Relaxed surfaces of Mg2ZnSe2S (Cc)

Miller indices refer to the conventional cell with roughly a = 7.0 Å, b = 12.2 Å, c = 7.0 Å, beta = 109.3°. A slab's termination, or an adsorbate's site, needn't be the most stable one. Unless it was free, the lattice is the bulk crystal's, which may come from another functional.

A (13-3) slab (24 Mg, 12 S, 24 Se and 12 Zn atoms), relaxed in r2SCAN+rVV10 with the first 24 atoms held:
72
Lattice="12.1909 0 0 -4.0808 11.4967 0 0 0 24.6109" pbc="T T F"
Se 2.571 5.015 11.2
Zn 8.613 6.484 11.216
Mg 4.687 0.73 11.304
Mg 8.602 0.68 11.27
Zn 0.593 0.875 11.313
Se -1.516 5.147 11.284
Mg 4.672 6.47 11.298
S 2.549 10.719 11.291
Se -1.545 10.867 11.264
Se 6.729 10.91 11.303
S 6.717 5.107 11.386
Mg 0.587 6.599 11.39
Se 8.674 7.902 13.221
Zn 2.526 9.372 13.236
S 0.543 2.11 13.311
Se 4.722 2.3 13.323
Se 8.639 2.257 13.284
Mg 2.515 3.567 13.291
Mg 10.79 3.617 13.325
Zn 6.696 3.762 13.333
Se 4.588 8.035 13.304
Mg -1.415 9.357 13.319
S 0.63 7.994 13.407
Mg 6.691 9.486 13.41
Se -1.538 10.728 6.99
Se -1.548 5.034 7.056
Se 6.706 5.055 7.101
Se 6.606 10.787 7.05
S 2.532 4.864 7.201
S 2.646 10.7 7.305
Mg 4.67 0.368 7.591
Mg 4.512 6.119 7.586
Mg 0.593 6.156 7.636
Zn 8.657 0.284 7.713
Mg 0.555 0.567 7.661
Zn 8.686 6.165 7.768
Zn 2.517 3.624 9.15
Mg -1.587 9.366 9.137
Se 8.66 2.162 9.209
Se 4.575 2.263 9.247
Mg 10.759 3.632 9.186
Mg 6.7 9.381 9.18
Mg 6.658 3.749 9.286
S 8.648 7.866 9.307
Se 4.556 7.999 9.258
Se 0.598 8.055 9.287
Zn 2.594 9.49 9.268
S 0.606 2.256 9.386
Se 2.599 10.813 15.235
Zn 0.523 0.821 15.346
S 6.661 5.051 15.281
Se 2.539 5.168 15.318
Se -1.518 10.925 15.34
Mg 8.746 0.803 15.43
Se -1.367 5.183 15.352
Mg 4.703 6.536 15.417
Mg 8.635 6.504 15.396
Zn 0.596 6.685 15.403
S 6.715 10.913 15.397
Mg 4.679 0.873 15.46
Zn 6.633 3.328 16.797
Zn 6.695 9.141 16.859
Mg 2.643 3.318 17.018
Mg 2.602 8.996 16.959
Mg -1.46 9.05 17.016
Mg 10.74 3.359 17.074
S 4.738 2.283 17.417
S 0.565 7.867 17.38
Se 0.586 1.992 17.486
Se 8.58 2.213 17.55
Se 8.594 7.901 17.533
Se 4.77 7.936 17.55

A (33-1) slab (24 Mg, 12 S, 24 Se and 12 Zn atoms), relaxed in r2SCAN+rVV10 with the first 24 atoms held:
72
Lattice="7.0479 0 0 -0.0677 19.7732 0 0 0 24.6522" pbc="T T F"
Se 0.815 2.533 11.224
Mg 3.259 3.287 11.249
S 5.454 18.911 11.244
Se 3.176 5.837 11.35
Mg 5.608 6.582 11.255
Se 0.96 12.42 11.326
S 3.282 15.616 11.34
Zn 5.439 16.545 11.28
Mg 0.705 19.763 11.277
Se 5.549 9.132 11.37
Mg 0.948 9.878 11.397
Zn 3.271 13.25 11.377
Mg 4.46 0.003 13.287
Zn 4.292 9.966 13.311
S 4.307 12.332 13.276
Mg 6.606 13.184 13.308
Se 6.648 15.727 13.255
Mg 2.044 16.481 13.281
Se 4.402 2.553 13.402
Mg 6.849 3.299 13.429
Se 6.86 5.841 13.358
Zn 2.124 6.671 13.409
S 2.135 9.037 13.372
Se 1.961 19.031 13.382
Se 2.998 15.686 7.021
Se 0.803 2.699 7.1
Se 3.34 5.846 7.066
Se 5.351 19.165 7.115
S 5.589 9.017 7.235
S 0.681 12.266 7.17
Mg 0.636 0.281 7.613
Mg 3.132 3.432 7.635
Mg 2.798 13.271 7.554
Mg 5.186 16.727 7.563
Zn 0.443 10.105 7.74
Zn 5.358 6.836 7.784
Mg 2.001 6.513 9.134
Zn 6.726 3.347 9.161
S 6.723 5.716 9.245
Se 1.993 9.052 9.222
Mg 4.412 9.847 9.183
Mg 6.747 13.16 9.194
Zn 4.524 0.056 9.28
S 4.536 2.433 9.327
Se 4.334 12.389 9.335
Se 6.684 15.721 9.32
Mg 2.102 16.422 9.29
Se 2.119 18.989 9.295
S 3.196 5.719 15.276
Se 5.551 9.126 15.264
S 0.974 2.446 15.407
Zn 3.18 3.346 15.427
Mg 5.506 6.569 15.434
Mg 0.961 9.845 15.416
Se 0.872 12.407 15.37
Mg 3.299 13.191 15.4
Se 3.211 15.74 15.412
Se 5.614 19.074 15.41
Zn 0.967 0.081 15.473
Mg 5.628 16.538 15.49
Zn 6.515 13.546 16.938
Zn 1.635 16.783 16.882
Mg 3.981 0.252 16.999
Mg 6.481 3.43 17.006
Mg 1.83 6.717 17.001
Mg 4.226 10.155 17.127
S 1.827 18.971 17.396
Se 4.165 2.664 17.549
S 6.786 15.726 17.451
Se 6.638 5.829 17.591
Se 2.021 9.118 17.608
Se 4.456 12.592 17.594

A (010) slab (8 Mg, 4 S, 8 Se and 4 Zn atoms), relaxed in r2SCAN+rVV10:
24
Lattice="6.9805 0 0 -2.3168 6.6411 0 0 0 24.6953" pbc="T T F"
Se 3.446 2.459 7.087
S -1.085 5.834 7.114
Mg 5.663 3.517 7.603
Zn 3.172 0.181 7.667
Mg -2.222 6.587 9.105
Se 2.355 5.797 9.234
Mg 2.457 3.247 9.305
Se 0.037 2.461 9.442
Se -1.127 5.705 11.274
Mg 3.553 0.035 11.37
S 3.595 2.501 11.383
Zn 5.842 3.255 11.475
Zn 2.352 3.255 13.221
Mg 0.063 0.035 13.325
S 0.105 2.501 13.312
Se 2.363 5.705 13.421
Se 3.527 2.461 15.253
Mg -1.033 3.247 15.39
Se -1.135 5.797 15.461
Mg 1.268 6.587 15.591
Zn 6.662 0.181 17.028
Mg 2.172 3.517 17.093
Se -0.044 2.459 17.608
S 2.405 5.834 17.581

A (101) slab (24 Mg, 12 S, 24 Se and 12 Zn atoms), relaxed in r2SCAN+rVV10 with the first 24 atoms held:
72
Lattice="11.4256 0 0 0 12.2155 0 0 0 24.5992" pbc="T T F"
Zn 2.8 0.92 11.24
Zn 8.513 5.188 11.24
Se 4.257 7.146 11.217
Se 9.97 11.177 11.217
Se 4.181 2.951 11.28
Se 9.894 3.157 11.28
Mg 8.565 9.041 11.297
Mg 2.852 9.282 11.297
Mg 8.484 1.024 11.353
Mg 2.771 5.084 11.353
S 9.967 7.03 11.35
S 4.254 11.293 11.35
Se 1.384 1.038 13.246
Se 7.097 5.069 13.246
Mg 5.692 2.933 13.326
Mg 11.405 3.175 13.326
Zn 11.353 7.028 13.269
Se 1.308 9.059 13.309
Se 7.021 9.265 13.309
Zn 5.64 11.295 13.269
S 7.094 0.922 13.379
S 1.382 5.186 13.379
Mg 5.612 7.132 13.382
Mg 11.324 11.192 13.382
Se 10.005 2.972 7.022
Se 4.292 3.136 7.022
Se 10.043 7.138 7.032
Se 4.33 11.185 7.032
S 4.394 7.006 7.248
S 10.107 11.317 7.248
Mg 3.069 1.03 7.623
Mg 8.782 5.078 7.623
Mg 3.201 9.044 7.566
Mg 8.914 9.279 7.566
Zn 8.966 0.979 7.723
Zn 3.253 5.129 7.723
Se 7.093 1.035 9.219
Mg 11.384 2.944 9.165
Mg 5.671 3.163 9.165
Se 1.38 5.072 9.219
Zn 5.671 7.041 9.175
Mg 11.297 7.135 9.242
Se 7.042 9.084 9.24
Se 1.33 9.24 9.24
Mg 5.584 11.188 9.242
Zn 11.383 11.282 9.175
S 1.381 0.94 9.352
S 7.094 5.168 9.352
Se 9.93 7.137 15.255
Se 4.217 11.186 15.255
Zn 8.427 0.934 15.373
Mg 2.722 1.019 15.439
Se 9.848 2.965 15.354
Se 4.135 3.143 15.354
Mg 8.435 5.089 15.439
Zn 2.714 5.174 15.373
S 4.169 7.057 15.379
Mg 2.77 9.086 15.446
Mg 8.483 9.238 15.446
S 9.881 11.266 15.379
Zn 5.94 7.055 16.844
Zn 0.228 11.269 16.844
Mg 0.257 7.165 17.044
Mg 5.969 11.159 17.044
Mg 0.268 2.977 17.054
Mg 5.981 3.131 17.054
S 1.354 0.913 17.425
S 7.067 5.195 17.425
Se 7.25 1.025 17.509
Se 1.537 5.083 17.509
Se 7.088 9.002 17.572
Se 1.375 9.321 17.572
